Relaxed structures from a DFT study of Hf on Ge's site in Ge4Se3S (P-1)

They can include metastable forms and reference structures, such as a clean host or a free molecule. Learned potentials proposed many of the starting structures, and made any amorphous part.

A periodic cell (Ge31HfS8Se24, charge +1, atomic moments summing to 0.6 μB), relaxed in r2SCAN+rVV10:
64
Lattice="-11.7588 0.0165 -0.0215 3.5389 -2.9523 -10.8487 -3.7098 -11.5476 0.0072" pbc="T T T"
Ge -11.827 -13.269 -9.552
Ge -5.924 -13.373 -9.504
Ge -1.048 -7.71 -9.479
Ge -6.978 -7.551 -9.534
Ge -9.425 -10.488 -9.441
Ge 1.368 -4.773 -9.449
Ge -4.548 -4.733 -9.43
Ge -3.458 -10.569 -9.347
Se -2.535 -13.782 -9.237
Se -8.422 -13.746 -9.234
Se -6.011 -10.842 -9.159
Se -3.549 -8.053 -9.187
Se -9.466 -7.959 -9.248
Se -1.141 -5.169 -9.188
Se -7.064 -5.002 -9.191
Se -0.17 -10.798 -8.973
S -9.957 -5.082 -7.083
S -4.088 -5.121 -7.064
S -8.985 -10.834 -7.042
Se -6.546 -7.909 -7.024
Se -1.808 -2.23 -7.023
Se -7.685 -1.965 -7.024
S -3.013 -11.014 -6.936
Se -0.561 -8.032 -6.925
Ge -8.847 -13.237 -6.737
Ge -6.558 -10.437 -6.676
Ge -9.834 -7.484 -6.72
Ge -4.03 -7.519 -6.719
Ge -1.719 -4.746 -6.723
Ge -7.629 -4.602 -6.688
Ge 0.713 -1.864 -6.715
Hf -12.415 -10.577 -6.305
Ge -4.344 -9.84 -4.301
Ge -1.934 -6.929 -4.323
Ge -10.268 -9.884 -4.17
Ge -7.951 -6.9 -4.182
Ge 0.441 -3.907 -4.172
Ge -12.523 -12.613 -4.142
S -1.89 -9.439 -4.084
Ge -5.458 -3.958 -4.118
Ge -3.122 -1.192 -4.145
Se -4.293 -12.338 -3.863
S -7.94 -9.351 -3.892
Se -11.216 -6.451 -3.887
Se -5.425 -6.502 -3.867
S -8.911 -3.449 -3.897
S -3.064 -3.595 -3.817
Se -10.057 -12.351 -3.712
Se -10.793 -9.351 -1.752
Se -4.856 -9.398 -1.787
Se -2.459 -6.526 -1.756
Se -8.373 -6.41 -1.674
Se -11.819 -3.58 -1.686
Se -9.416 -0.646 -1.737
Ge -13.286 -9.687 -1.614
Se -5.938 -3.64 -1.595
Se -3.486 -0.689 -1.619
Ge -7.373 -9.703 -1.49
Ge -2.582 -3.992 -1.455
Ge -8.471 -3.872 -1.469
Ge -4.947 -6.882 -1.392
Ge -10.867 -6.805 -1.385
Ge -0.175 -1.066 -1.363
Ge -5.957 -1.122 -1.185

A periodic cell (Ge71HfS18Se54, atomic moments summing to 1.1 μB), relaxed in r2SCAN+rVV10:
144
Lattice="7.2487 8.5952 -10.8559 7.1351 8.7137 10.8612 10.3895 -8.62 10.8881" pbc="T T T"
S 5.508 6.388 -7.087
Se 7.863 9.303 -6.975
Ge 7.905 6.745 -6.754
Ge 13.443 4.632 -4.087
Ge 7.564 4.654 -4.133
Ge 10.061 7.578 -4.127
Se 10.098 5.027 -3.848
S 12.441 7.959 -3.79
Se 9.108 10.712 -3.776
Se 4.699 2.205 -1.65
Se 7.107 5.131 -1.652
Se 10.594 2.15 -1.641
Se 13.01 5.064 -1.596
Se 9.521 7.906 -1.633
Se 11.96 10.85 -1.621
Ge 6.971 7.677 -1.493
Ge 11.727 13.404 -1.512
Ge 8.065 1.838 -1.435
Ge 13.935 1.818 -1.412
Ge 2.163 1.877 -1.44
Ge 4.605 4.745 -1.369
Ge 12.864 7.608 -1.421
Ge 10.498 4.687 -1.34
Ge 9.486 10.427 -1.239
Ge 6.06 1.056 1.339
Ge 10.867 6.811 1.346
Ge 15.648 12.626 1.328
Ge 11.944 1.026 1.364
Ge 8.488 3.914 1.407
Ge 16.777 6.785 1.426
Ge 13.313 9.694 1.426
Ge 17.787 1.208 1.472
Ge 14.42 3.871 1.544
Se 3.555 0.694 1.61
Se 9.43 0.668 1.604
Se 5.964 3.591 1.635
Se 8.357 6.457 1.614
Se 10.784 9.351 1.638
Se 16.661 9.351 1.644
Se 13.146 12.233 1.614
Se 15.548 15.168 1.616
Se 15.298 0.69 1.672
Se 11.87 3.562 1.659
Se 14.275 6.411 1.68
Se 17.654 3.671 2.19
S 4.137 -2.205 3.78
S 10.003 -2.243 3.793
Se 6.469 0.715 3.84
S 3.118 3.545 3.837
S 8.921 3.544 3.772
Se 5.41 6.489 3.835
Se 11.268 6.481 3.844
S 7.862 9.329 3.784
S 13.737 9.343 3.794
Se 10.18 12.258 3.837
Se 16.059 12.295 3.833
Se 12.307 0.649 3.867
S 14.688 3.448 3.956
Se 17.202 6.622 3.964
Ge 12.379 -1.891 4.12
Ge 6.519 -1.836 4.112
Ge 3.155 1.11 4.104
Ge 8.994 1.117 4.095
Ge 5.489 3.93 4.132
Ge 11.297 3.919 4.129
Ge 7.927 6.9 4.105
Ge 13.785 6.919 4.139
Ge 10.236 9.711 4.124
Ge 16.125 9.742 4.122
Ge 12.706 12.68 4.104
Ge 14.827 1.014 4.17
Hf 16.894 4.163 4.838
Ge 19.197 4.523 6.645
Ge 14.542 -0.967 6.733
Ge 5.13 1.793 6.741
Ge 10.974 1.777 6.735
Ge 17.035 1.958 6.698
Ge 7.559 4.775 6.718
Ge 13.347 4.755 6.667
Ge 9.874 7.603 6.737
Ge 15.775 7.686 6.672
Ge 12.364 10.579 6.73
Ge 18.272 10.556 6.732
Ge 12.057 -3.957 6.784
Ge 8.667 -1.011 6.751
S 15.774 5.194 6.923
Se 8.721 -3.562 7.036
Se 14.589 -3.533 7.023
S 16.919 -0.526 7.021
Se 7.643 2.22 7.023
Se 13.49 2.214 7.024
S 21.657 5.102 7.011
Se 12.405 8.02 6.998
Se 18.3 8.002 7.012
S 11.05 -0.642 7.09
S 9.94 5.171 7.053
S 14.75 10.945 7.064
S 20.653 10.919 7.085
Se 16.432 2.303 9.146
Se 18.754 5.076 9.095
Se 8.144 -0.659 9.236
Se 14.021 -0.639 9.228
Se 10.556 2.257 9.222
Se 7.017 5.137 9.192
Se 12.925 5.125 9.16
Se 9.442 8.046 9.223
Se 15.333 8.01 9.179
Se 21.204 7.991 9.225
Se 9.218 -6.433 9.262
Se 11.627 -3.528 9.292
Ge 10.391 4.797 9.415
Ge 16.276 4.79 9.418
Ge 9.113 -3.891 9.535
Ge 11.49 -0.981 9.46
Ge 8.052 1.885 9.525
Ge 13.926 1.897 9.511
Ge 18.705 7.618 9.496
Ge 6.93 7.676 9.489
Ge 12.826 7.658 9.484
Ge 15.375 -1.799 12.228
Ge 14.29 3.999 12.203
Ge 20.177 3.97 12.224
Ge 11.933 1.096 12.294
Ge 17.829 1.06 12.303
Ge 16.712 6.838 12.281
Ge 10.831 6.874 12.271
Ge 22.605 6.86 12.298
Ge 12.872 -4.681 12.419
Se 12.864 -2.134 12.539
Se 15.303 0.748 12.498
Se 11.781 3.638 12.468
Se 17.666 3.604 12.48
Se 14.183 6.533 12.484
Se 20.068 6.506 12.492
S 12.406 0.777 14.665
Se 14.705 3.667 14.707
Ge 12.49 -1.627 15.022
Ge 14.783 1.127 14.985
Ge 11.337 4.088 14.96
Ge 17.223 4.055 14.977
Ge 14.39 -1.072 17.577
Ge 16.873 1.941 17.624
Se 16.921 -0.619 17.88
S 19.259 2.325 17.939

A periodic cell (Ge71HfS18Se54, charge +2), relaxed in r2SCAN+rVV10:
144
Lattice="7.2487 8.5952 -10.8559 7.1351 8.7137 10.8612 10.3895 -8.62 10.8881" pbc="T T T"
S 5.46 6.346 -7.059
Ge 10.276 9.802 -6.717
Ge 7.78 6.777 -6.646
Ge 7.562 4.612 -4.113
Ge 13.439 4.644 -4.063
Ge 10.052 7.575 -4.148
Se 10.085 5.034 -3.818
S 12.423 7.953 -3.778
Se 9.47 7.977 -1.666
Se 11.865 10.86 -1.654
Se 4.725 2.15 -1.618
Se 10.602 2.145 -1.63
Se 7.115 5.079 -1.631
Se 12.998 5.068 -1.568
Ge 8.081 1.734 -1.46
Ge 11.742 13.4 -1.451
Ge 2.201 1.814 -1.413
Ge 13.945 1.856 -1.376
Ge 6.952 7.617 -1.439
Ge 12.845 7.609 -1.397
Ge 4.604 4.682 -1.345
Ge 10.491 4.683 -1.311
Ge 9.387 10.488 -1.338
Ge 17.751 1.125 1.334
Ge 11.938 1.035 1.395
Ge 6.007 1.106 1.397
Ge 10.875 6.792 1.36
Ge 13.304 9.662 1.437
Ge 15.621 12.65 1.358
Ge 8.414 3.914 1.485
Ge 16.813 6.717 1.477
Se 9.414 0.687 1.634
Ge 14.495 3.83 1.612
Se 8.354 6.458 1.636
Se 10.777 9.333 1.623
Se 13.126 12.211 1.619
Se 15.267 0.637 1.651
Se 3.497 0.731 1.666
Se 11.935 3.557 1.741
Se 14.321 6.359 1.742
Se 16.674 9.271 1.733
Se 15.506 15.195 1.73
Se 5.866 3.629 1.767
Se 17.669 3.611 1.926
S 4.124 -2.199 3.826
S 9.984 -2.223 3.796
S 8.909 3.547 3.839
S 7.861 9.338 3.794
S 13.722 9.322 3.817
Se 10.165 12.236 3.847
Se 6.44 0.721 3.887
Se 12.33 0.653 3.888
Se 18.128 0.869 3.887
Se 11.267 6.483 3.87
Se 16.046 12.272 3.858
S 15.056 3.371 4.018
Se 17.321 6.29 4
Ge 12.366 -1.896 4.137
Ge 6.516 -1.835 4.128
Ge 8.97 1.111 4.13
Ge 7.927 6.921 4.125
Ge 10.246 9.692 4.117
Ge 12.684 12.621 4.117
Ge 14.865 0.933 4.16
Ge 11.292 3.938 4.191
Ge 13.778 6.906 4.197
Ge 16.09 9.722 4.183
Ge 5.316 4.054 4.259
Hf 17.517 3.671 4.671
Ge 13.569 4.561 6.493
Ge 15.962 7.489 6.517
Ge 14.446 -1.067 6.75
Ge 10.972 1.713 6.731
Ge 5.115 1.773 6.714
Ge 7.575 4.743 6.713
Ge 9.895 7.573 6.736
Ge 12.364 10.529 6.747
Ge 18.303 10.558 6.742
Ge 12.064 -4.024 6.798
Ge 8.642 -1.032 6.775
Ge 16.745 1.732 6.821
S 16.054 4.933 6.811
Ge 19.329 4.865 6.81
Se 19.268 2.281 6.919
Se 14.589 -3.604 7.047
S 16.859 -0.618 7.04
Se 13.528 2.077 7.016
Se 7.625 2.195 7.035
S 9.95 5.127 7.028
S 21.658 5.191 7.03
Se 12.423 7.973 6.982
Se 18.406 7.978 7.017
Se 8.711 -3.573 7.053
S 11.031 -0.69 7.096
S 14.761 10.911 7.05
S 20.667 10.933 7.107
Se 13.026 5.039 9.021
Se 15.412 7.909 9.064
Se 10.56 2.211 9.223
Se 16.408 2.206 9.223
Se 7.015 5.114 9.195
Se 18.801 5.116 9.215
Se 9.476 7.988 9.238
Se 9.227 -6.432 9.292
Se 11.624 -3.567 9.302
Se 8.121 -0.672 9.27
Se 13.988 -0.71 9.253
Ge 16.271 4.757 9.258
Se 21.232 8.028 9.265
Ge 10.495 4.76 9.372
Ge 12.921 7.547 9.443
Ge 11.461 -1.025 9.478
Ge 13.871 1.824 9.545
Ge 8.048 1.861 9.544
Ge 6.963 7.648 9.506
Ge 18.718 7.681 9.544
Ge 9.113 -3.901 9.551
Ge 15.385 -1.775 12.223
Ge 14.261 4.021 12.207
Ge 20.156 3.956 12.245
Ge 12.906 -4.649 12.314
Ge 11.928 1.086 12.318
Ge 17.819 1.076 12.322
Ge 22.581 6.807 12.297
Ge 10.796 6.897 12.328
Ge 16.686 6.863 12.288
Se 12.868 -2.106 12.509
Se 15.298 0.763 12.501
Se 11.751 3.638 12.478
Se 17.645 3.615 12.488
Se 20.056 6.483 12.505
Se 14.156 6.554 12.484
S 13.18 -4.974 14.741
Se 15.776 -2.063 14.749
S 12.396 0.755 14.685
Se 14.671 3.686 14.706
Ge 12.551 -1.652 15.008
Ge 14.776 1.146 14.996
Ge 11.334 4.087 14.971
Ge 17.192 4.075 14.98
Ge 14.416 -0.934 17.616
Ge 16.904 1.933 17.65
Se 16.944 -0.619 17.9
S 19.287 2.273 17.966

A periodic cell (Ge71HfS18Se54, charge +1, atomic moments summing to 0.6 μB), relaxed in r2SCAN+rVV10:
144
Lattice="7.2487 8.5952 -10.8559 7.1351 8.7137 10.8612 10.3895 -8.62 10.8881" pbc="T T T"
S 5.48 6.389 -7.06
Ge 7.816 6.853 -6.655
Ge 10.339 9.786 -6.723
Ge 7.578 4.627 -4.127
Ge 13.449 4.624 -4.081
Ge 10.065 7.574 -4.108
Se 10.105 5.014 -3.839
S 12.447 7.95 -3.777
Se 9.112 10.712 -3.715
Se 10.609 2.127 -1.643
Se 4.715 2.171 -1.639
Se 7.112 5.1 -1.645
Se 13.011 5.054 -1.586
Se 9.538 7.874 -1.608
Se 11.993 10.831 -1.589
Ge 8.086 1.771 -1.454
Ge 6.994 7.637 -1.464
Ge 11.762 13.371 -1.469
Ge 2.187 1.842 -1.426
Ge 13.944 1.817 -1.405
Ge 4.608 4.708 -1.364
Ge 12.874 7.597 -1.407
Ge 10.498 4.67 -1.338
Ge 9.522 10.391 -1.189
Ge 11.92 1.023 1.366
Ge 6.028 1.07 1.367
Ge 17.756 1.174 1.396
Ge 8.464 3.91 1.439
Ge 10.873 6.802 1.357
Ge 16.776 6.776 1.441
Ge 13.316 9.691 1.437
Ge 15.625 12.688 1.36
Ge 14.398 3.879 1.526
Se 3.519 0.716 1.648
Se 9.407 0.662 1.61
Se 8.361 6.447 1.63
Se 13.141 12.236 1.635
Se 15.276 0.665 1.655
Se 5.928 3.602 1.681
Se 11.86 3.559 1.688
Se 14.276 6.407 1.696
Se 10.791 9.341 1.656
Se 16.667 9.334 1.679
Se 15.514 15.229 1.705
Se 17.667 3.674 1.95
S 4.136 -2.202 3.809
S 9.998 -2.246 3.786
S 8.918 3.539 3.798
S 3.018 3.604 3.825
Se 5.403 6.513 3.839
S 7.868 9.33 3.801
S 13.741 9.339 3.808
Se 12.292 0.646 3.864
Se 6.452 0.717 3.861
Se 18.169 0.904 3.928
S 14.8 3.403 3.936
Se 11.271 6.478 3.857
Se 10.182 12.248 3.855
Se 16.06 12.3 3.857
Se 17.242 6.459 3.968
Ge 12.37 -1.893 4.129
Ge 6.517 -1.835 4.126
Ge 8.979 1.109 4.107
Ge 7.928 6.903 4.121
Ge 10.244 9.7 4.147
Ge 16.12 9.743 4.149
Ge 12.706 12.668 4.131
Ge 14.81 0.985 4.162
Ge 11.29 3.924 4.159
Ge 5.423 3.974 4.174
Ge 13.781 6.92 4.165
Hf 17.116 3.887 4.615
Ge 13.458 4.654 6.603
Ge 15.874 7.578 6.586
Ge 14.528 -1.005 6.734
Ge 10.988 1.75 6.736
Ge 19.325 4.57 6.72
Ge 7.59 4.754 6.72
Ge 9.895 7.579 6.741
Ge 12.371 10.546 6.733
Ge 18.29 10.542 6.73
Ge 12.071 -3.991 6.779
Ge 8.67 -1.022 6.758
Ge 5.142 1.779 6.763
Ge 17.023 1.853 6.77
S 15.922 5.047 6.817
Se 8.724 -3.571 7.035
Se 14.6 -3.565 7.029
S 16.934 -0.554 7.023
Se 13.523 2.141 7.013
Se 7.66 2.205 7.037
S 9.969 5.143 7.046
S 21.669 5.094 7.019
Se 12.42 7.991 6.992
Se 18.356 7.977 7
S 11.058 -0.664 7.087
S 14.76 10.919 7.054
S 20.665 10.911 7.089
Se 12.991 5.075 9.102
Se 18.8 5.076 9.134
Se 15.378 7.947 9.115
Se 8.155 -0.671 9.25
Se 14.034 -0.676 9.231
Se 10.585 2.23 9.226
Se 16.446 2.258 9.178
Se 7.039 5.12 9.203
Se 9.463 8.015 9.238
Se 21.221 7.987 9.237
Se 9.226 -6.443 9.265
Se 11.639 -3.548 9.283
Ge 16.296 4.77 9.286
Ge 10.46 4.77 9.401
Ge 9.125 -3.904 9.528
Ge 11.5 -1.006 9.457
Ge 8.077 1.871 9.536
Ge 13.926 1.857 9.516
Ge 12.885 7.599 9.461
Ge 18.716 7.628 9.501
Ge 6.952 7.658 9.498
Ge 15.391 -1.784 12.225
Ge 14.28 4.007 12.208
Ge 20.185 3.958 12.242
Ge 12.925 -4.652 12.34
Ge 11.939 1.091 12.303
Ge 17.835 1.054 12.321
Ge 16.694 6.839 12.283
Ge 22.597 6.84 12.302
Ge 10.798 6.897 12.314
Se 12.879 -2.119 12.518
Se 15.307 0.755 12.506
Se 11.777 3.632 12.474
Se 17.675 3.594 12.478
Se 14.165 6.539 12.49
Se 20.068 6.492 12.503
S 12.401 0.756 14.672
Se 14.698 3.665 14.703
Ge 12.503 -1.651 15.016
Ge 14.778 1.125 14.992
Ge 11.343 4.091 14.97
Ge 17.219 4.052 14.968
Ge 14.399 -1.041 17.591
Ge 16.891 1.924 17.628
Se 16.926 -0.633 17.893
S 19.275 2.295 17.957

A periodic cell (Ge31HfS8Se24, charge +2), relaxed in HSE06:
64
Lattice="-11.7588 0.0165 -0.0215 3.5389 -2.9523 -10.8487 -3.7098 -11.5476 0.0072" pbc="T T T"
Ge -11.858 -13.289 -9.607
Ge -9.454 -10.479 -9.455
Ge -6.988 -7.537 -9.54
Ge -5.924 -13.372 -9.434
Ge -1.012 -7.785 -9.407
Ge 1.341 -4.814 -9.439
Ge -4.569 -4.71 -9.399
Se -2.561 -13.811 -9.251
Se -9.478 -7.941 -9.257
Se -8.426 -13.721 -9.193
Ge -3.396 -10.623 -9.209
Se -1.154 -5.232 -9.187
Se -3.509 -8.104 -9.136
Se -7.081 -5.001 -9.142
Se -5.972 -10.871 -9.002
Se -0.169 -10.838 -8.94
S -9.998 -5.112 -7.074
S -4.079 -5.134 -7.064
Se -7.748 -1.997 -7.077
S -9.169 -10.781 -7.034
Se -6.553 -7.879 -7.016
Se -1.745 -2.273 -6.987
Se -0.496 -8.175 -6.858
S -2.772 -11.078 -6.821
Ge -8.939 -13.197 -6.719
Ge -9.79 -7.515 -6.739
Ge -4.03 -7.521 -6.701
Ge -1.701 -4.797 -6.735
Ge 0.79 -1.958 -6.732
Ge -6.648 -10.36 -6.569
Ge -7.685 -4.639 -6.64
Hf -12.034 -10.788 -6.184
Ge -4.178 -9.987 -4.452
Ge -1.811 -7.054 -4.417
Ge -7.912 -6.796 -4.151
Ge -5.434 -3.954 -4.171
Ge 0.386 -3.982 -4.163
Ge -3.093 -1.252 -4.221
S -1.731 -9.572 -4.079
Ge -10.253 -9.533 -4.086
Ge -9.157 -1.168 -4.079
Se -10.347 -12.124 -4.039
S -7.933 -9.236 -3.884
Se -11.15 -6.508 -3.855
Se -5.396 -6.473 -3.871
S -8.985 -3.492 -3.874
Se -4.271 -12.435 -3.845
S -3.06 -3.622 -3.82
Se -4.804 -9.426 -1.913
Se -2.408 -6.598 -1.805
Se -10.757 -9.326 -1.68
Se -11.856 -3.634 -1.673
Se -5.995 -3.5 -1.699
Se -9.463 -0.694 -1.671
Se -3.592 -0.669 -1.738
Ge -13.285 -9.692 -1.636
Se -8.335 -6.382 -1.65
Ge -7.307 -9.688 -1.517
Ge -2.603 -4.083 -1.456
Ge -8.497 -3.854 -1.459
Ge -4.877 -6.934 -1.427
Ge -6.062 -1.006 -1.371
Ge -10.829 -6.768 -1.333
Ge -0.227 -1.117 -1.314

A periodic cell (Ge31HfS8Se24, charge +1, net moment 1 μB), relaxed in HSE06:
64
Lattice="-11.7588 0.0165 -0.0215 3.5389 -2.9523 -10.8487 -3.7098 -11.5476 0.0072" pbc="T T T"
Ge -5.918 -13.392 -9.462
Ge -11.835 -13.261 -9.545
Ge -6.991 -7.515 -9.519
Ge -9.43 -10.472 -9.436
Ge -1.048 -7.725 -9.438
Ge 1.351 -4.78 -9.417
Ge -4.575 -4.723 -9.391
Ge -3.45 -10.584 -9.298
Se -2.541 -13.786 -9.215
Se -8.419 -13.741 -9.191
Se -3.544 -8.069 -9.152
Se -9.475 -7.94 -9.231
Se -1.155 -5.18 -9.172
Se -5.998 -10.865 -9.13
Se -7.089 -4.981 -9.132
Se -0.171 -10.789 -8.972
S -9.988 -5.082 -7.05
S -8.985 -10.821 -7.048
Se -6.558 -7.906 -7.012
S -4.1 -5.141 -7.046
Se -1.804 -2.253 -6.986
Se -7.709 -1.928 -7.014
S -3.009 -11.047 -6.896
Se -0.569 -8.052 -6.896
Ge -8.876 -13.214 -6.709
Ge -6.575 -10.427 -6.67
Ge -9.848 -7.499 -6.708
Ge -4.048 -7.534 -6.694
Ge -1.738 -4.765 -6.709
Ge 0.724 -1.895 -6.704
Ge -7.68 -4.578 -6.628
Hf -12.386 -10.635 -6.283
Ge -1.888 -6.974 -4.355
Ge -4.293 -9.894 -4.314
Ge -7.944 -6.899 -4.169
Ge 0.446 -3.933 -4.152
Ge -12.549 -12.626 -4.083
Ge -10.257 -9.873 -4.116
S -1.853 -9.477 -4.06
Ge -5.445 -3.966 -4.094
Ge -3.106 -1.213 -4.134
S -7.942 -9.343 -3.869
Se -11.188 -6.48 -3.873
Se -5.421 -6.512 -3.868
S -8.912 -3.449 -3.876
Se -4.279 -12.382 -3.84
S -3.056 -3.608 -3.8
Se -10.072 -12.35 -3.683
Se -4.837 -9.424 -1.801
Se -2.438 -6.556 -1.771
Se -10.784 -9.357 -1.72
Se -8.367 -6.416 -1.669
Se -11.826 -3.611 -1.668
Se -9.422 -0.666 -1.696
Ge -13.286 -9.697 -1.605
Se -5.932 -3.651 -1.582
Se -3.477 -0.711 -1.614
Ge -7.347 -9.728 -1.482
Ge -8.466 -3.889 -1.455
Ge -4.92 -6.906 -1.41
Ge -10.863 -6.807 -1.373
Ge -2.587 -4.038 -1.446
Ge -0.184 -1.092 -1.34
Ge -5.943 -1.14 -1.171

A periodic cell (Ge31HfS8Se24, net moment 2 μB), relaxed in HSE06:
64
Lattice="-11.7588 0.0165 -0.0215 3.5389 -2.9523 -10.8487 -3.7098 -11.5476 0.0072" pbc="T T T"
Ge -5.913 -13.42 -9.499
Ge -11.829 -13.237 -9.511
Ge -6.979 -7.557 -9.505
Ge -9.4 -10.499 -9.413
Ge -1.025 -7.736 -9.416
Ge 1.358 -4.771 -9.414
Ge -4.571 -4.746 -9.405
Ge -3.413 -10.619 -9.337
Se -8.419 -13.765 -9.209
Se -2.545 -13.777 -9.204
Se -5.957 -10.892 -9.198
Se -3.522 -8.086 -9.179
Se -9.459 -7.964 -9.195
Se -1.146 -5.179 -9.178
Se -7.081 -5.022 -9.134
Se -0.135 -10.783 -8.888
S -8.854 -10.865 -7.06
S -4.091 -5.165 -7.061
Se -6.521 -7.952 -7.014
S -9.979 -5.08 -7.049
Se -1.821 -2.254 -7.017
Se -7.7 -1.955 -6.995
S -3.095 -11.023 -6.922
Se -0.591 -8.003 -6.863
Ge -8.84 -13.248 -6.716
Ge -6.467 -10.496 -6.709
Ge -4.013 -7.563 -6.722
Ge -9.846 -7.49 -6.674
Ge -1.732 -4.76 -6.719
Ge 0.706 -1.86 -6.705
Ge -7.66 -4.587 -6.629
Hf -12.494 -10.577 -6.201
Ge -1.929 -6.966 -4.331
Ge -10.311 -9.909 -4.234
Ge -4.468 -9.807 -4.207
Ge -7.907 -6.957 -4.172
Ge -12.532 -12.579 -4.088
Ge -5.435 -3.971 -4.091
Ge 0.447 -3.915 -4.149
Ge -3.124 -1.178 -4.119
S -1.966 -9.454 -4.049
S -7.85 -9.363 -3.865
Se -11.208 -6.463 -3.889
S -8.921 -3.442 -3.87
Se -4.315 -12.323 -3.837
Se -5.391 -6.52 -3.846
S -3.054 -3.586 -3.795
Se -10.059 -12.374 -3.717
Se -10.796 -9.375 -1.811
Se -4.849 -9.399 -1.693
Se -2.44 -6.539 -1.744
Se -8.361 -6.43 -1.676
Se -11.826 -3.591 -1.663
Se -9.427 -0.644 -1.704
Ge -13.303 -9.67 -1.623
Se -5.938 -3.648 -1.589
Se -3.492 -0.69 -1.606
Ge -7.402 -9.689 -1.497
Ge -8.477 -3.897 -1.476
Ge -4.925 -6.873 -1.372
Ge -10.852 -6.841 -1.398
Ge -2.584 -4.016 -1.445
Ge -0.189 -1.072 -1.348
Ge -5.956 -1.128 -1.201

A periodic cell (Ge31HfS8Se24), relaxed in HSE06:
64
Lattice="-11.7588 0.0165 -0.0215 3.5389 -2.9523 -10.8487 -3.7098 -11.5476 0.0072" pbc="T T T"
Ge -5.884 -13.432 -9.51
Ge -1.081 -7.671 -9.493
Ge -7.007 -7.584 -9.537
Ge -11.81 -13.265 -9.438
Ge -3.482 -10.57 -9.384
Ge -4.542 -4.794 -9.435
Ge 1.373 -4.764 -9.412
Ge -9.437 -10.51 -9.35
Se -8.381 -13.806 -9.244
Se -6.014 -10.897 -9.223
Se -3.574 -8.051 -9.187
Se -7.055 -5.058 -9.168
Se -1.157 -5.129 -9.213
Se -2.516 -13.783 -9.146
Se -9.482 -7.988 -9.143
Se -0.164 -10.804 -8.773
S -9.943 -5.067 -7.051
S -4.082 -5.148 -7.073
S -8.86 -10.92 -7.03
Se -6.55 -7.971 -7.04
Se -1.818 -2.235 -7.021
Se -7.62 -2.106 -6.975
S -3.188 -11.005 -6.936
Se -0.634 -7.835 -6.923
Ge -8.776 -13.329 -6.734
Ge -6.491 -10.521 -6.729
Ge -4.051 -7.543 -6.706
Ge -1.713 -4.755 -6.723
Ge -9.848 -7.458 -6.602
Ge -7.585 -4.656 -6.635
Ge 0.683 -1.873 -6.639
Hf -0.967 -10.287 -6.205
Ge -10.489 -10.05 -4.374
Ge -12.456 -12.389 -4.269
Ge -2.021 -6.845 -4.171
Ge -4.607 -9.686 -4.099
Ge -7.818 -7.089 -4.124
Ge -11.234 -3.961 -4.15
Ge -5.418 -3.984 -4.098
Ge -3.109 -1.16 -4.097
S -2.069 -9.292 -3.979
Se -11.259 -6.51 -3.879
S -8.908 -3.672 -3.87
Se -10.048 -12.422 -3.838
Se -4.339 -12.241 -3.839
S -7.538 -9.426 -3.826
Se -5.328 -6.511 -3.823
S -3.036 -3.582 -3.772
Se -10.791 -9.463 -1.909
Se -9.401 -0.618 -1.823
Se -8.314 -6.561 -1.651
Se -11.82 -3.559 -1.66
Ge -13.275 -9.675 -1.557
Se -4.777 -9.371 -1.573
Se -2.423 -6.468 -1.648
Ge -8.519 -3.993 -1.564
Se -5.958 -3.642 -1.619
Se -3.501 -0.707 -1.604
Ge -7.343 -9.677 -1.497
Ge -10.807 -6.961 -1.426
Ge -2.575 -3.922 -1.426
Ge -0.138 -1.045 -1.38
Ge -4.913 -6.832 -1.34
Ge -5.991 -1.113 -1.279

A periodic cell (Ge31HfS8Se24, charge +2), relaxed in DD-RSH-CAM:
64
Lattice="-11.7588 0.0165 -0.0215 3.5389 -2.9523 -10.8487 -3.7098 -11.5476 0.0072" pbc="T T T"
Ge -11.854 -13.29 -9.626
Ge -6.983 -7.535 -9.554
Ge -9.453 -10.481 -9.46
Ge -5.921 -13.371 -9.442
Ge -1.011 -7.794 -9.428
Ge 1.345 -4.819 -9.445
Ge -4.562 -4.717 -9.403
Se -2.56 -13.812 -9.257
Se -9.476 -7.937 -9.261
Se -8.424 -13.725 -9.184
Ge -3.398 -10.633 -9.218
Se -1.153 -5.238 -9.187
Se -3.508 -8.11 -9.131
Se -7.077 -4.999 -9.14
Se -5.974 -10.868 -8.996
Se -0.172 -10.838 -8.948
S -10.003 -5.109 -7.072
S -4.077 -5.129 -7.056
Se -7.756 -2.001 -7.081
S -9.17 -10.775 -7.03
Se -6.558 -7.883 -7.016
Se -1.754 -2.274 -6.981
Se -0.503 -8.175 -6.862
S -2.774 -11.072 -6.82
Ge -8.945 -13.189 -6.706
Ge -9.79 -7.511 -6.735
Ge -4.037 -7.516 -6.693
Ge -1.7 -4.801 -6.728
Ge 0.785 -1.954 -6.733
Ge -7.688 -4.637 -6.625
Ge -6.645 -10.359 -6.545
Hf -12.026 -10.793 -6.187
Ge -4.168 -9.989 -4.483
Ge -1.802 -7.062 -4.44
Ge -7.905 -6.8 -4.154
Ge 0.385 -3.985 -4.172
Ge -5.438 -3.949 -4.184
Ge -3.084 -1.262 -4.228
S -1.72 -9.58 -4.086
Ge -10.248 -9.519 -4.086
Ge -9.166 -1.18 -4.078
Se -10.352 -12.115 -4.042
S -7.925 -9.239 -3.887
Se -5.39 -6.467 -3.867
S -8.986 -3.506 -3.873
Se -4.259 -12.428 -3.837
Se -11.139 -6.51 -3.848
S -3.064 -3.634 -3.831
Se -4.814 -9.436 -1.922
Se -2.406 -6.586 -1.808
Se -10.762 -9.331 -1.675
Se -11.853 -3.636 -1.672
Se -5.998 -3.501 -1.7
Se -9.468 -0.692 -1.666
Se -3.595 -0.658 -1.744
Ge -13.298 -9.683 -1.629
Se -8.33 -6.372 -1.648
Ge -7.313 -9.675 -1.505
Ge -2.607 -4.071 -1.454
Ge -4.873 -6.944 -1.417
Ge -8.502 -3.841 -1.448
Ge -6.065 -1.001 -1.359
Ge -10.827 -6.77 -1.312
Ge -0.231 -1.117 -1.292
